Relaxed structures: Si0.9375Ge0.0625/Si on Si(001)

Each layer is strained to the substrate's lattice, and an alloy is one quasirandom cell.

A superlattice of the two layers (Ge2Si94), relaxed in r2SCAN:
96
Lattice="7.682 0 0 0 7.682 0 0 0 32.6559" pbc="T T T"
Si 0 0 0.687
Si 3.842 0 0.687
Si 3.843 3.841 0.684
Si 7.68 3.841 0.684
Si 1.921 0 2.045
Si 5.761 0 2.047
Si 1.921 3.841 2.036
Si 5.761 3.841 2.046
Si 1.921 1.926 3.398
Si 5.761 1.921 3.407
Si 1.921 5.756 3.4
Si 5.761 5.761 3.408
Si 0.004 1.925 4.758
Si 3.837 1.925 4.764
Si 0.004 5.757 4.763
Si 3.837 5.757 4.765
Si 0.024 0.005 6.105
Si 3.816 0 6.113
Si 0.001 3.836 6.127
Si 3.84 3.841 6.134
Si 1.916 0.004 7.49
Ge 5.765 0.004 7.491
Si 1.917 3.837 7.492
Si 5.766 3.837 7.492
Si 1.897 5.761 8.84
Si 1.92 1.921 8.861
Si 5.762 1.945 8.882
Si 5.785 5.737 8.862
Si 0.004 1.925 10.23
Si 3.837 1.925 10.232
Si 0.005 5.757 10.23
Ge 3.837 5.758 10.232
Si 0 0.001 11.587
Si 3.841 0.025 11.609
Si 0.005 3.84 11.595
Si 3.836 3.817 11.618
Si 1.916 0.004 12.957
Si 5.766 0.004 12.957
Si 1.916 3.837 12.967
Si 5.766 3.837 12.958
Si 1.915 1.918 14.325
Si 5.767 1.92 14.322
Si 1.92 5.764 14.316
Si 5.762 5.762 14.313
Si -0.001 1.92 15.685
Si 3.842 1.92 15.675
Si 3.842 5.762 15.673
Si 7.681 5.762 15.674
Si 3.841 0 17.034
Si 0 3.843 17.036
Si 3.841 3.841 17.033
Si 0 7.68 17.038
Si 1.921 3.842 18.393
Si 5.761 3.842 18.393
Si 1.921 7.681 18.394
Si 5.761 7.681 18.394
Si 1.921 1.921 19.752
Si 5.761 1.921 19.752
Si 1.921 5.761 19.753
Si 5.761 5.761 19.753
Si 0 1.921 21.111
Si 3.841 1.921 21.111
Si 0 5.761 21.112
Si 3.841 5.761 21.113
Si 0 0 22.47
Si 3.841 0 22.471
Si 0 3.841 22.47
Si 3.841 3.841 22.471
Si 1.92 0 23.829
Si 5.762 0 23.83
Si 1.92 3.841 23.829
Si 5.762 3.841 23.83
Si 1.92 1.921 25.188
Si 5.762 1.921 25.189
Si 1.92 5.762 25.188
Si 5.762 5.762 25.189
Si 0 1.921 26.547
Si 3.841 1.921 26.547
Si 0 5.761 26.548
Si 3.841 5.761 26.547
Si 0 0 27.907
Si 3.841 0 27.906
Si 0 3.841 27.907
Si 3.841 3.841 27.907
Si 1.921 0 29.266
Si 5.761 0 29.265
Si 1.921 3.841 29.266
Si 5.761 3.841 29.266
Si 1.92 1.92 30.625
Si 5.762 1.92 30.624
Si 1.922 5.762 30.626
Si 5.76 5.762 30.625
Si 3.842 1.92 31.984
Si 7.681 1.92 31.984
Si 3.842 5.762 31.983
Si 7.681 5.762 31.983
